Relaxed point defects in Sc6PtCl10 (P-1)

Each is one defect in a periodic cell, named by the atoms that it adds and removes. Nearby atoms may have rearranged, and its site needn't be the most stable one. Unless it was free, the lattice is the bulk crystal's, which may come from another functional.

One Sc vacancy (Cl30Pt3Sc17, charge -3), loosely relaxed in r2SCAN+rVV10:
50
Lattice="-3.3096 -4.9612 -7.6567 -7.5389 -2.9829 7.6566 -8.7409 7.9474 0.0021" pbc="T T T"
Pt -12.06 2.971 -7.627
Cl -8.764 -2.116 -5.599
Sc -13.004 1.844 -5.538
Cl -5.576 -3.887 -4.915
Cl -10.946 2.3 -4.159
Cl -14.316 0.752 -3.648
Cl -7.579 0.673 -3.525
Cl -10.652 -1.272 -2.748
Cl -4.266 -1.044 -2.741
Cl -7.6 -2.815 -2.096
Cl -9.781 5.107 -2.098
Sc -5.539 1.127 -2.009
Sc -14.928 -0.497 -1.556
Sc -8.578 -0.564 -1.434
Sc -1.979 -0.632 -1.416
Cl -10.903 -4.521 -1.334
Cl -13.147 3.547 -1.327
Cl -6.576 3.458 -1.325
Sc -12.067 -2.141 -0.855
Sc -5.572 -2.248 -0.76
Cl -16.34 1.677 -0.657
Cl -3.254 1.667 -0.674
Sc -7.737 5.753 -0.745
Cl -9.72 1.672 -0.601
Pt -13.071 -0.036 0.036
Pt -6.528 -0.022 0.006
Cl -16.328 -1.656 0.627
Cl -9.791 -1.704 0.697
Cl -3.264 -1.651 0.672
Sc -13.958 2.214 0.671
Sc -11.825 -5.74 0.763
Sc -7.564 2.158 0.772
Cl -13.001 -3.467 1.309
Cl -8.678 4.48 1.346
Cl -6.501 -3.468 1.364
Sc -11.07 0.61 1.383
Sc -4.554 0.601 1.439
Sc -17.61 0.564 1.499
Sc -7.562 -1.162 1.999
Sc -14.071 -1.129 1.98
Cl -9.782 -5.105 2.103
Cl -11.973 2.848 2.093
Cl -15.318 1.077 2.715
Cl -8.791 1.016 2.78
Cl -12.004 -0.7 3.536
Cl -5.515 -0.657 3.536
Cl -8.595 -2.315 4.156
Cl -14.027 3.914 4.923
Cl -10.826 2.13 5.514
Sc -6.51 -1.852 5.685

One Sc vacancy (Cl30Pt3Sc17, charge -2, atomic moments summing to 0.6 μB), loosely relaxed in r2SCAN+rVV10:
50
Lattice="-3.3096 -4.9612 -7.6567 -7.5389 -2.9829 7.6566 -8.7409 7.9474 0.0021" pbc="T T T"
Pt -12.053 2.97 -7.629
Cl -8.77 -2.129 -5.577
Sc -12.993 1.844 -5.54
Cl -5.58 -3.891 -4.915
Cl -10.939 2.298 -4.16
Cl -14.284 0.745 -3.618
Cl -7.562 0.679 -3.535
Cl -10.701 -1.201 -2.707
Cl -4.26 -1.044 -2.736
Cl -7.61 -2.812 -2.091
Cl -9.784 5.099 -2.094
Sc -5.532 1.129 -2.002
Sc -14.963 -0.509 -1.592
Sc -8.563 -0.564 -1.44
Sc -1.978 -0.637 -1.414
Cl -10.914 -4.527 -1.329
Cl -13.168 3.517 -1.312
Cl -6.578 3.454 -1.324
Sc -12.058 -2.176 -0.861
Sc -5.571 -2.238 -0.766
Cl -16.338 1.671 -0.661
Cl -3.256 1.661 -0.669
Sc -7.754 5.741 -0.743
Cl -9.747 1.657 -0.578
Pt -13.074 -0.028 0.022
Pt -6.528 -0.014 0.007
Cl -16.299 -1.651 0.606
Cl -9.799 -1.691 0.695
Cl -3.264 -1.656 0.678
Sc -13.981 2.246 0.681
Sc -11.819 -5.753 0.776
Sc -7.544 2.174 0.769
Cl -13.002 -3.455 1.284
Cl -6.497 -3.462 1.365
Sc -11.058 0.627 1.41
Cl -8.67 4.48 1.353
Sc -17.61 0.562 1.505
Sc -4.553 0.593 1.451
Sc -14.058 -1.134 1.942
Sc -7.558 -1.159 2.001
Cl -9.775 -5.108 2.092
Cl -11.987 2.85 2.093
Cl -15.289 1.063 2.693
Cl -8.785 1.022 2.775
Cl -12.019 -0.689 3.509
Cl -5.516 -0.662 3.538
Cl -8.59 -2.317 4.158
Cl -14.035 3.901 4.927
Cl -10.814 2.142 5.499
Sc -6.516 -1.858 5.681

One Pt vacancy (Cl30Pt2Sc18, charge +2, atomic moments summing to 1.4 μB), loosely relaxed in r2SCAN+rVV10:
50
Lattice="-3.3096 -4.9612 -7.6567 -7.5389 -2.9829 7.6566 -8.7409 7.9474 0.0021" pbc="T T T"
Sc -13.009 1.886 -5.767
Cl -8.759 -2.11 -5.527
Cl -5.466 -3.906 -4.947
Cl -11.011 2.317 -4.26
Cl -14.047 0.724 -3.596
Cl -7.522 0.693 -3.494
Cl -10.766 -1.021 -2.758
Cl -4.078 -1.007 -2.625
Cl -7.534 -2.817 -2.133
Cl -9.785 5.199 -2.051
Sc -5.44 1.096 -1.991
Sc -12.023 1.172 -2.032
Sc -15.042 -0.603 -1.578
Sc -8.482 -0.611 -1.465
Cl -10.931 -4.532 -1.295
Cl -13.106 3.445 -1.313
Cl -6.56 3.398 -1.33
Sc -1.759 -0.513 -1.177
Sc -12.094 -2.192 -0.854
Sc -5.503 -2.198 -0.803
Sc -7.725 5.597 -0.836
Cl -16.369 1.642 -0.734
Cl -9.77 1.666 -0.654
Cl -3.145 1.659 -0.557
Pt -13.093 0.002 -0.051
Pt -6.493 0.003 0.041
Cl -9.817 -1.659 0.643
Cl -16.458 -1.647 0.551
Cl -3.217 -1.637 0.725
Sc -11.852 -5.609 0.818
Sc -14.079 2.205 0.787
Sc -7.496 2.197 0.844
Sc -17.83 0.535 1.181
Cl -13.024 -3.408 1.313
Cl -6.481 -3.435 1.299
Cl -8.651 4.54 1.283
Sc -11.107 0.618 1.451
Sc -4.545 0.604 1.577
Cl -9.797 -5.176 2.048
Sc -7.566 -1.165 2.023
Sc -14.144 -1.1 1.974
Cl -12.053 2.823 2.123
Cl -15.502 1.01 2.611
Cl -8.824 1.026 2.749
Cl -12.068 -0.69 3.48
Cl -5.544 -0.722 3.591
Cl -8.57 -2.313 4.257
Cl -14.118 3.912 4.938
Cl -10.83 2.113 5.517
Sc -6.576 -1.88 5.768

One Pt vacancy (Cl30Pt2Sc18, charge -2, atomic moments summing to 2.7 μB), relaxed in r2SCAN+rVV10:
50
Lattice="-3.3096 -4.9612 -7.6567 -7.5389 -2.9829 7.6566 -8.7409 7.9474 0.0021" pbc="T T T"
Sc -12.996 1.999 -5.884
Cl -8.769 -2.122 -5.504
Cl -5.527 -3.89 -4.894
Cl -11.003 2.321 -4.205
Cl -14.086 0.715 -3.597
Cl -7.538 0.679 -3.502
Cl -10.751 -1.061 -2.73
Cl -4.161 -0.964 -2.683
Cl -7.526 -2.805 -2.101
Sc -12.072 1.14 -2.066
Sc -5.481 1.196 -1.953
Cl -9.802 5.227 -2.012
Sc -15.073 -0.586 -1.535
Cl -10.899 -4.552 -1.35
Sc -8.464 -0.596 -1.418
Cl -13.098 3.459 -1.324
Cl -6.629 3.51 -1.314
Sc -1.892 -0.482 -1.242
Sc -12.1 -2.251 -0.78
Sc -5.462 -2.149 -0.757
Cl -16.306 1.679 -0.723
Cl -9.793 1.674 -0.676
Sc -7.82 6.035 -0.667
Cl -3.27 1.735 -0.611
Pt -13.081 -0.026 -0.055
Pt -6.506 0.031 0.046
Cl -16.316 -1.729 0.602
Sc -11.766 -6.03 0.655
Cl -9.793 -1.668 0.665
Cl -3.28 -1.675 0.715
Sc -14.124 2.154 0.749
Sc -7.486 2.256 0.768
Sc -17.696 0.486 1.233
Cl -12.957 -3.503 1.304
Cl -6.488 -3.454 1.315
Cl -8.688 4.557 1.339
Sc -11.121 0.603 1.407
Sc -4.513 0.591 1.525
Sc -14.105 -1.19 1.945
Cl -9.786 -5.224 2.003
Sc -7.516 -1.135 2.057
Cl -12.061 2.81 2.093
Cl -15.426 0.969 2.674
Cl -8.834 1.068 2.72
Cl -12.046 -0.674 3.492
Cl -5.501 -0.709 3.586
Cl -8.585 -2.316 4.196
Cl -14.058 3.896 4.884
Cl -10.818 2.127 5.495
Sc -6.589 -1.994 5.873

One Pt vacancy (Cl30Pt2Sc18, charge -4, atomic moments summing to 1.4 μB), loosely relaxed in r2SCAN+rVV10:
50
Lattice="-3.3096 -4.9612 -7.6567 -7.5389 -2.9829 7.6566 -8.7409 7.9474 0.0021" pbc="T T T"
Sc -13.004 1.986 -5.881
Cl -8.598 -2.19 -5.519
Cl -5.471 -3.853 -4.808
Cl -11.03 2.303 -4.136
Cl -14.151 0.689 -3.591
Cl -7.538 0.675 -3.478
Cl -10.782 -1.085 -2.712
Cl -4.157 -0.982 -2.699
Cl -7.535 -2.776 -2.096
Sc -12.163 1.095 -2.079
Sc -5.441 1.202 -1.969
Cl -9.755 5.273 -2.036
Cl -10.931 -4.511 -1.354
Sc -8.464 -0.569 -1.364
Sc -15.372 -0.538 -1.339
Cl -13.114 3.448 -1.332
Cl -6.618 3.501 -1.331
Sc -1.881 -0.444 -1.217
Sc -12.247 -2.256 -0.822
Sc -5.453 -2.152 -0.761
Cl -3.234 1.872 -0.775
Cl -9.808 1.654 -0.702
Cl -16.312 1.857 -0.704
Sc -7.808 6.09 -0.613
Pt -13.133 -0.029 -0.036
Pt -6.448 0.04 0.025
Sc -11.789 -6.07 0.634
Cl -3.269 -1.861 0.688
Cl -9.776 -1.648 0.691
Cl -16.37 -1.864 0.761
Sc -14.133 2.157 0.754
Sc -7.341 2.27 0.815
Sc -17.719 0.434 1.215
Cl -12.968 -3.5 1.318
Cl -6.478 -3.44 1.323
Sc -4.206 0.526 1.336
Cl -8.66 4.499 1.342
Sc -11.123 0.579 1.358
Cl -9.835 -5.257 2.022
Sc -14.164 -1.194 1.95
Sc -7.424 -1.085 2.062
Cl -12.054 2.786 2.088
Cl -15.436 0.99 2.685
Cl -8.799 1.086 2.707
Cl -12.05 -0.679 3.465
Cl -5.423 -0.692 3.575
Cl -8.55 -2.279 4.146
Cl -14.119 3.865 4.804
Cl -10.978 2.185 5.502
Sc -6.544 -1.976 5.854

One Pt vacancy (Cl30Pt2Sc18, charge +1, atomic moments summing to 0.7 μB), loosely relaxed in r2SCAN+rVV10:
50
Lattice="-3.3096 -4.9612 -7.6567 -7.5389 -2.9829 7.6566 -8.7409 7.9474 0.0021" pbc="T T T"
Sc -13.045 1.918 -5.758
Cl -8.776 -2.101 -5.525
Cl -5.496 -3.898 -4.93
Cl -11.019 2.314 -4.263
Cl -14.061 0.727 -3.587
Cl -7.536 0.692 -3.498
Cl -10.77 -1.04 -2.738
Cl -4.123 -0.982 -2.632
Cl -7.545 -2.807 -2.132
Sc -12.035 1.161 -2.027
Sc -5.479 1.153 -1.981
Cl -9.757 5.252 -2.033
Sc -15.048 -0.602 -1.556
Sc -8.482 -0.6 -1.453
Cl -10.894 -4.544 -1.336
Cl -13.106 3.455 -1.314
Cl -6.606 3.478 -1.328
Sc -1.854 -0.491 -1.215
Sc -12.102 -2.232 -0.82
Sc -5.525 -2.19 -0.791
Cl -16.354 1.655 -0.733
Cl -9.785 1.674 -0.664
Sc -7.725 5.769 -0.746
Cl -3.182 1.688 -0.583
Pt -13.091 -0.017 -0.043
Pt -6.504 0.018 0.03
Cl -16.408 -1.661 0.599
Cl -9.806 -1.666 0.649
Cl -3.235 -1.651 0.717
Sc -11.771 -5.787 0.75
Sc -14.076 2.189 0.78
Sc -7.497 2.227 0.802
Sc -17.789 0.54 1.207
Cl -12.965 -3.487 1.301
Cl -6.479 -3.451 1.301
Cl -8.687 4.55 1.321
Sc -11.109 0.603 1.43
Sc -4.554 0.612 1.556
Sc -14.099 -1.153 1.979
Sc -7.553 -1.16 2.015
Cl -9.784 -5.187 2.058
Cl -12.05 2.809 2.111
Cl -15.471 0.984 2.62
Cl -8.826 1.038 2.723
Cl -12.05 -0.688 3.489
Cl -5.538 -0.716 3.586
Cl -8.537 -2.363 4.235
Cl -14.087 3.899 4.899
Cl -10.829 2.113 5.511
Sc -6.556 -1.914 5.778

One Pt vacancy (Cl30Pt2Sc18, charge -1, atomic moments summing to 0.7 μB), relaxed in r2SCAN+rVV10:
50
Lattice="-3.3096 -4.9612 -7.6567 -7.5389 -2.9829 7.6566 -8.7409 7.9474 0.0021" pbc="T T T"
Sc -12.958 1.918 -5.778
Cl -8.771 -2.11 -5.506
Cl -5.49 -3.921 -4.974
Cl -10.969 2.292 -4.15
Cl -14.087 0.708 -3.571
Cl -7.552 0.696 -3.503
Cl -10.771 -1.062 -2.721
Cl -4.188 -0.951 -2.695
Cl -7.515 -2.8 -2.133
Sc -12.065 1.147 -2.039
Sc -5.512 1.217 -1.964
Cl -9.793 5.239 -2.01
Sc -15.049 -0.593 -1.516
Cl -10.896 -4.547 -1.369
Sc -8.476 -0.6 -1.434
Sc -1.899 -0.494 -1.337
Cl -13.113 3.461 -1.319
Cl -6.645 3.526 -1.301
Sc -12.112 -2.249 -0.771
Sc -5.483 -2.147 -0.769
Cl -16.346 1.653 -0.704
Cl -9.797 1.672 -0.664
Cl -3.214 1.707 -0.64
Sc -7.88 6.055 -0.586
Pt -13.075 -0.023 -0.036
Pt -6.51 0.036 0.028
Sc -11.676 -6.127 0.579
Cl -16.358 -1.704 0.62
Cl -9.79 -1.664 0.657
Cl -3.246 -1.636 0.687
Sc -14.098 2.164 0.758
Sc -7.488 2.253 0.776
Cl -12.969 -3.499 1.299
Cl -6.465 -3.444 1.305
Sc -17.704 0.488 1.326
Sc -11.108 0.609 1.424
Cl -8.722 4.523 1.356
Sc -4.531 0.617 1.503
Cl -9.799 -5.232 2.002
Sc -14.074 -1.209 1.955
Sc -7.519 -1.141 2.024
Cl -12.069 2.812 2.125
Cl -15.384 0.963 2.683
Cl -8.818 1.051 2.727
Cl -12.04 -0.674 3.504
Cl -5.502 -0.684 3.566
Cl -8.588 -2.329 4.129
Cl -14.106 3.936 4.97
Cl -10.826 2.124 5.499
Sc -6.611 -1.895 5.751

One Pt vacancy (Cl30Pt2Sc18, charge -3, atomic moments summing to 2.1 μB), loosely relaxed in r2SCAN+rVV10:
50
Lattice="-3.3096 -4.9612 -7.6567 -7.5389 -2.9829 7.6566 -8.7409 7.9474 0.0021" pbc="T T T"
Sc -12.958 1.926 -5.775
Cl -8.766 -2.122 -5.514
Cl -5.532 -3.915 -4.956
Cl -10.948 2.297 -4.1
Cl -14.093 0.682 -3.577
Cl -7.557 0.681 -3.506
Cl -10.781 -1.08 -2.717
Cl -4.217 -0.97 -2.744
Cl -7.515 -2.816 -2.098
Sc -12.074 1.134 -2.066
Sc -5.481 1.196 -1.959
Cl -9.787 5.202 -2.017
Sc -15.069 -0.582 -1.489
Sc -8.477 -0.613 -1.423
Cl -10.902 -4.512 -1.339
Sc -1.916 -0.503 -1.346
Cl -13.101 3.459 -1.325
Cl -6.568 3.48 -1.339
Sc -5.434 -2.139 -0.754
Sc -12.118 -2.26 -0.735
Cl -16.294 1.679 -0.723
Cl -9.792 1.663 -0.673
Cl -3.228 1.699 -0.629
Sc -7.944 6.231 -0.578
Pt -13.065 -0.021 -0.032
Pt -6.521 0.026 0.024
Sc -11.642 -6.225 0.569
Cl -16.358 -1.693 0.619
Cl -9.794 -1.658 0.662
Cl -3.292 -1.673 0.712
Sc -14.153 2.143 0.746
Sc -7.47 2.265 0.726
Cl -13.018 -3.475 1.331
Cl -6.484 -3.455 1.315
Sc -17.67 0.51 1.335
Cl -8.684 4.517 1.331
Sc -11.108 0.618 1.413
Sc -4.516 0.589 1.479
Sc -14.105 -1.191 1.95
Cl -9.799 -5.197 2.008
Sc -7.513 -1.13 2.055
Cl -12.071 2.82 2.089
Cl -15.37 0.975 2.734
Cl -8.805 1.084 2.709
Cl -12.029 -0.675 3.496
Cl -5.495 -0.677 3.567
Cl -8.639 -2.292 4.09
Cl -14.054 3.921 4.948
Cl -10.821 2.128 5.505
Sc -6.629 -1.921 5.765

One Pt vacancy (Cl30Pt2Sc18, charge -5, atomic moments summing to 1.9 μB), loosely relaxed in r2SCAN+rVV10:
50
Lattice="-3.3096 -4.9612 -7.6567 -7.5389 -2.9829 7.6566 -8.7409 7.9474 0.0021" pbc="T T T"
Sc -13.068 1.948 -5.784
Cl -8.57 -2.228 -5.516
Cl -5.457 -3.867 -4.83
Cl -11.01 2.285 -4.139
Cl -14.151 0.69 -3.578
Cl -7.533 0.679 -3.483
Cl -4.175 -1.03 -2.787
Cl -10.796 -1.115 -2.71
Cl -7.502 -2.764 -2.105
Sc -12.161 1.095 -2.073
Sc -5.376 1.157 -1.951
Cl -9.784 5.307 -2.038
Sc -8.454 -0.572 -1.379
Cl -10.899 -4.562 -1.297
Cl -13.114 3.451 -1.342
Cl -6.587 3.458 -1.343
Sc -15.444 -0.487 -1.215
Sc -2.071 -0.463 -1.177
Sc -12.288 -2.266 -0.812
Cl -3.142 1.946 -0.796
Cl -16.34 1.98 -0.774
Sc -5.398 -2.127 -0.749
Cl -9.808 1.654 -0.691
Sc -7.906 6.274 -0.619
Pt -13.107 -0.025 -0.038
Pt -6.479 0.03 0.028
Sc -11.68 -6.269 0.61
Cl -9.779 -1.647 0.68
Sc -14.189 2.132 0.738
Cl -3.247 -1.975 0.766
Cl -16.445 -1.941 0.788
Sc -7.298 2.271 0.802
Sc -17.516 0.468 1.167
Sc -4.143 0.492 1.207
Cl -12.999 -3.452 1.333
Cl -6.472 -3.446 1.332
Cl -8.687 4.567 1.287
Sc -11.131 0.58 1.37
Sc -14.21 -1.152 1.941
Cl -9.802 -5.301 2.028
Sc -7.426 -1.091 2.063
Cl -12.086 2.77 2.095
Cl -8.788 1.12 2.701
Cl -15.412 1.034 2.777
Cl -12.054 -0.673 3.473
Cl -5.436 -0.685 3.569
Cl -8.577 -2.28 4.131
Cl -14.129 3.874 4.82
Cl -11.017 2.234 5.507
Sc -6.518 -1.942 5.774

One Cl vacancy (Cl29Pt3Sc18, charge -3, atomic moments summing to 1.3 μB), loosely relaxed in r2SCAN+rVV10:
50
Lattice="-3.3096 -4.9612 -7.6567 -7.5389 -2.9829 7.6566 -8.7409 7.9474 0.0021" pbc="T T T"
Sc -13.076 1.842 -5.663
Cl -8.789 -2.134 -5.587
Cl -5.594 -3.916 -4.919
Cl -11.015 2.325 -4.149
Cl -7.591 0.697 -3.561
Cl -14.081 0.698 -3.523
Cl -10.789 -1.025 -2.878
Cl -4.281 -1.082 -2.734
Cl -7.718 -2.81 -2.144
Cl -9.79 5.142 -2.133
Sc -11.965 1.13 -1.965
Sc -5.592 1.109 -2.027
Sc -14.971 -0.632 -1.437
Sc -1.998 -0.594 -1.431
Cl -10.873 -4.496 -1.314
Cl -13.128 3.479 -1.336
Cl -6.551 3.481 -1.329
Sc -8.8 -0.615 -1.21
Sc -5.709 -2.233 -0.812
Cl -9.753 1.891 -0.764
Sc -7.745 5.749 -0.769
Sc -11.856 -2.116 -0.7
Cl -16.284 1.658 -0.675
Cl -3.273 1.655 -0.663
Pt -13.049 0.01 0.024
Pt -6.554 -0.018 -0.014
Pt -8.74 7.941 -0.003
Cl -16.309 -1.674 0.665
Cl -3.29 -1.68 0.666
Sc -11.828 -5.75 0.754
Sc -13.894 2.223 0.827
Sc -7.566 2.166 0.754
Cl -12.956 -3.47 1.337
Cl -6.492 -3.485 1.333
Sc -10.834 0.448 1.304
Cl -8.665 4.51 1.344
Sc -17.583 0.601 1.41
Sc -4.614 0.568 1.446
Sc -7.829 -1.14 1.878
Sc -13.99 -1.138 2.032
Cl -9.787 -5.125 2.104
Cl -11.861 2.797 2.11
Cl -15.308 1.061 2.735
Cl -8.793 1.123 2.828
Cl -5.56 -0.7 3.509
Cl -11.976 -0.682 3.56
Cl -8.618 -2.309 4.141
Cl -13.987 3.9 4.908
Sc -6.512 -1.842 5.64
Cl -10.701 2.124 5.598

One Cl vacancy (Cl29Pt3Sc18, charge -2, atomic moments summing to 0.7 μB), relaxed in r2SCAN+rVV10:
50
Lattice="-3.3096 -4.9612 -7.6567 -7.5389 -2.9829 7.6566 -8.7409 7.9474 0.0021" pbc="T T T"
Sc -13.073 1.837 -5.67
Cl -8.77 -2.131 -5.572
Cl -5.59 -3.922 -4.925
Cl -11.012 2.326 -4.156
Cl -7.584 0.694 -3.559
Cl -14.095 0.7 -3.52
Cl -10.802 -0.991 -2.846
Cl -4.286 -1.077 -2.729
Cl -7.71 -2.827 -2.121
Cl -9.795 5.128 -2.129
Sc -5.58 1.112 -2.017
Sc -12.012 1.162 -1.994
Sc -14.972 -0.621 -1.423
Sc -1.997 -0.601 -1.437
Cl -10.881 -4.5 -1.328
Sc -8.743 -0.638 -1.255
Cl -13.125 3.474 -1.328
Cl -6.558 3.472 -1.331
Sc -5.691 -2.234 -0.805
Sc -7.753 5.745 -0.787
Sc -11.913 -2.152 -0.74
Cl -16.285 1.657 -0.667
Cl -3.275 1.655 -0.663
Cl -9.783 1.801 -0.722
Pt -13.01 0.015 0.016
Pt -6.56 -0.017 -0.014
Cl -16.312 -1.666 0.663
Cl -3.291 -1.677 0.663
Sc -11.825 -5.752 0.755
Sc -13.921 2.22 0.828
Sc -7.526 2.181 0.773
Cl -12.934 -3.453 1.324
Cl -6.484 -3.474 1.341
Cl -8.668 4.503 1.325
Sc -10.884 0.484 1.396
Sc -17.589 0.608 1.416
Sc -4.606 0.566 1.448
Sc -7.792 -1.129 1.904
Sc -14.005 -1.138 2.018
Cl -9.783 -5.116 2.096
Cl -11.866 2.809 2.091
Cl -15.303 1.051 2.735
Cl -8.776 1.141 2.828
Cl -11.964 -0.703 3.539
Cl -5.555 -0.699 3.506
Cl -8.63 -2.298 4.139
Cl -13.974 3.905 4.915
Sc -6.517 -1.842 5.632
Cl -10.723 2.139 5.562
Pt -16.275 4.955 7.648

One interstitial Sc atom (Cl30Pt3Sc19, charge +3), loosely relaxed in r2SCAN+rVV10:
52
Lattice="-3.3096 -4.9612 -7.6567 -7.5389 -2.9829 7.6566 -8.7409 7.9474 0.0021" pbc="T T T"
Pt -12.05 2.977 -7.639
Sc -13.083 1.828 -5.605
Cl -8.783 -2.111 -5.527
Cl -5.551 -3.91 -4.888
Cl -11.002 2.316 -4.129
Cl -14.113 0.693 -3.498
Cl -7.589 0.718 -3.52
Cl -4.217 -0.984 -2.783
Cl -10.802 -1.042 -2.735
Cl -9.771 5.177 -2.219
Cl -7.591 -2.845 -2.08
Sc -12.027 1.144 -1.999
Sc -5.53 1.179 -2.016
Sc -15.013 -0.641 -1.471
Sc -8.517 -0.613 -1.468
Cl -13.067 3.494 -1.354
Cl -10.872 -4.483 -1.276
Sc -2.057 -0.54 -1.333
Cl -6.602 3.469 -1.315
Sc -5.515 -2.147 -0.899
Sc -12.09 -2.211 -0.797
Cl -16.284 1.637 -0.656
Cl -9.789 1.665 -0.656
Cl -3.264 1.71 -0.628
Sc -7.743 5.717 -0.647
Pt -13.069 -0.005 0.007
Pt -6.51 0.009 -0.004
Cl -16.302 -1.732 0.646
Cl -3.291 -1.673 0.685
Cl -9.803 -1.647 0.675
Sc -13.961 2.246 0.697
Sc -11.896 -5.773 0.757
Sc -7.496 2.22 0.803
Cl -12.94 -3.483 1.341
Cl -6.529 -3.468 1.35
Cl -8.771 4.472 1.326
Sc -17.563 0.454 1.416
Sc -11.074 0.636 1.469
Sc -4.548 0.638 1.505
Sc -13.996 -1.254 1.996
Sc -7.589 -1.031 2.004
Cl -9.654 -5.116 2.11
Cl -12.029 2.843 2.144
Cl -15.307 1.082 2.756
Cl -8.813 1.095 2.768
Sc -16.305 3.34 3.371
Cl -11.995 -0.678 3.522
Cl -5.509 -0.72 3.521
Cl -8.582 -2.345 4.13
Cl -14.166 3.881 4.823
Cl -10.812 2.105 5.544
Sc -6.48 -1.735 5.74

One interstitial Sc atom (Cl30Pt3Sc19, charge +2, atomic moments summing to 0.7 μB), loosely relaxed in r2SCAN+rVV10:
52
Lattice="-3.3096 -4.9612 -7.6567 -7.5389 -2.9829 7.6566 -8.7409 7.9474 0.0021" pbc="T T T"
Sc -13.068 1.843 -5.614
Cl -8.777 -2.113 -5.524
Cl -5.545 -3.902 -4.909
Cl -10.993 2.321 -4.14
Cl -14.101 0.681 -3.512
Cl -7.579 0.717 -3.513
Cl -4.23 -1 -2.776
Cl -10.787 -1.048 -2.744
Cl -9.805 5.14 -2.19
Cl -7.584 -2.848 -2.071
Sc -12.022 1.131 -2.004
Sc -5.519 1.171 -2.006
Sc -15.015 -0.624 -1.456
Sc -8.511 -0.615 -1.46
Cl -13.088 3.487 -1.351
Cl -10.862 -4.503 -1.301
Sc -2.062 -0.547 -1.334
Cl -6.591 3.463 -1.313
Sc -5.516 -2.152 -0.871
Sc -12.083 -2.225 -0.8
Cl -16.306 1.635 -0.686
Cl -9.778 1.665 -0.664
Sc -7.741 5.703 -0.651
Cl -3.267 1.711 -0.628
Pt -13.061 -0.012 0.003
Pt -6.515 0.004 -0.002
Pt -8.743 7.922 0.002
Sc -11.837 -5.76 0.737
Cl -16.305 -1.706 0.665
Cl -9.797 -1.653 0.669
Cl -3.298 -1.682 0.695
Sc -13.991 2.218 0.689
Sc -7.488 2.217 0.798
Cl -12.951 -3.481 1.334
Cl -8.76 4.463 1.332
Cl -6.518 -3.456 1.406
Sc -17.575 0.516 1.388
Sc -11.077 0.626 1.453
Sc -4.547 0.633 1.49
Sc -14.006 -1.226 1.997
Sc -7.593 -1.033 2.009
Cl -9.638 -5.106 2.132
Cl -12.035 2.841 2.108
Cl -15.318 1.12 2.757
Cl -8.817 1.105 2.759
Cl -12.007 -0.661 3.528
Cl -5.503 -0.722 3.517
Sc -16.261 3.48 3.539
Cl -8.749 -2.248 4.11
Cl -14.03 3.795 4.863
Cl -10.811 2.11 5.549
Sc -6.543 -1.877 5.61

One interstitial Pt atom (Cl30Pt4Sc18, charge -2), loosely relaxed in r2SCAN+rVV10:
52
Lattice="-3.3096 -4.9612 -7.6567 -7.5389 -2.9829 7.6566 -8.7409 7.9474 0.0021" pbc="T T T"
Sc -12.855 1.898 -5.582
Cl -8.897 -2.32 -5.339
Cl -5.511 -3.91 -4.892
Cl -10.918 2.216 -3.85
Cl -14.046 0.535 -3.668
Cl -7.599 0.618 -3.572
Cl -10.85 -1.034 -2.643
Cl -4.08 -0.972 -2.583
Cl -7.507 -2.553 -2.307
Sc -5.527 1.166 -2.039
Sc -9.402 -6.786 -1.894
Sc -12.247 1.098 -1.916
Cl -9.586 5.274 -1.94
Sc -15.105 -1.134 -1.823
Cl -6.979 3.256 -1.478
Cl -7.302 -5.501 -1.449
Sc -8.558 -0.51 -1.432
Sc -1.628 -0.463 -1.27
Cl -10.724 -4.407 -1.227
Cl -12.975 3.516 -1.229
Sc -5.538 -2.184 -0.823
Sc -12.145 -2.25 -0.684
Sc -7.288 5.905 -0.655
Cl -9.984 1.629 -0.556
Cl -3.124 1.682 -0.575
Pt -13.405 -0.119 -0.071
Pt -6.519 0.01 -0.018
Cl -15.864 -2.98 0.128
Pt -16.354 0.24 0.114
Pt -19.215 0.168 0.253
Cl -9.888 -1.598 0.663
Cl -3.083 -1.593 0.7
Sc -11.66 -5.636 0.846
Sc -14.468 2.106 0.757
Sc -7.52 2.201 0.776
Cl -6.568 -3.408 1.265
Cl -12.91 -3.489 1.421
Sc -4.512 0.585 1.423
Cl -8.456 4.57 1.404
Sc -11.446 0.532 1.461
Sc -14.906 -1.167 1.715
Sc -7.574 -1.119 1.979
Cl -12.228 2.76 2.084
Sc -17.598 1.049 2.236
Cl -9.832 -4.659 2.304
Cl -8.908 1.014 2.605
Cl -15.176 1.082 3.171
Cl -5.493 -0.752 3.388
Cl -12.008 -0.754 3.543
Cl -8.382 -2.156 4.323
Cl -14.117 3.846 4.611
Cl -10.441 1.804 5.299

One interstitial Pt atom (Cl30Pt4Sc18, charge -4), relaxed in r2SCAN+rVV10:
52
Lattice="-3.3096 -4.9612 -7.6567 -7.5389 -2.9829 7.6566 -8.7409 7.9474 0.0021" pbc="T T T"
Pt -12.012 2.939 -7.62
Sc -12.939 1.723 -5.616
Cl -8.483 -2.137 -5.055
Cl -5.434 -3.949 -4.796
Cl -10.998 2.319 -3.998
Cl -14.15 0.791 -3.488
Cl -7.434 0.607 -3.444
Cl -10.734 -0.937 -2.64
Cl -4.302 -0.85 -2.617
Cl -10.102 5.118 -2.115
Cl -7.602 -2.621 -1.885
Sc -12.161 1.216 -1.927
Sc -5.524 1.585 -1.806
Cl -7.561 3.318 -1.796
Sc -1.952 -0.6 -1.386
Sc -8.479 -0.303 -1.276
Cl -13.225 3.58 -1.258
Cl -10.864 -4.456 -1.236
Sc -15.224 -0.686 -1.169
Sc -7.839 5.669 -0.864
Sc -12.083 -2.108 -0.71
Cl -16.341 1.796 -0.667
Sc -5.558 -1.926 -0.63
Cl -10.008 1.69 -0.58
Cl -3.002 1.507 -0.504
Pt -13.099 0.06 0.076
Pt -6.49 0.306 0.164
Pt -16.55 -1.949 0.741
Cl -9.79 -1.572 0.743
Sc -6.847 3.023 0.747
Cl -3.296 -1.636 0.776
Sc -14.127 2.249 0.794
Sc -11.655 -5.789 0.904
Cl -9.057 4.268 1.335
Cl -12.851 -3.449 1.395
Cl -6.489 -3.286 1.395
Sc -17.448 0.357 1.44
Sc -11.147 0.672 1.547
Sc -4.453 0.685 1.587
Sc -14.317 -1.206 1.933
Sc -7.559 -0.895 2.085
Cl -9.647 -5.158 2.18
Cl -12.138 2.892 2.184
Cl -15.352 1.16 2.779
Cl -8.934 0.999 2.928
Cl -12.068 -0.589 3.598
Cl -5.475 -0.585 3.646
Cl -8.551 -2.286 4.173
Cl -14.04 3.956 4.847
Cl -10.555 2.493 5.262
Sc -6.503 -1.831 5.728
Cl -12.383 0.763 7.01
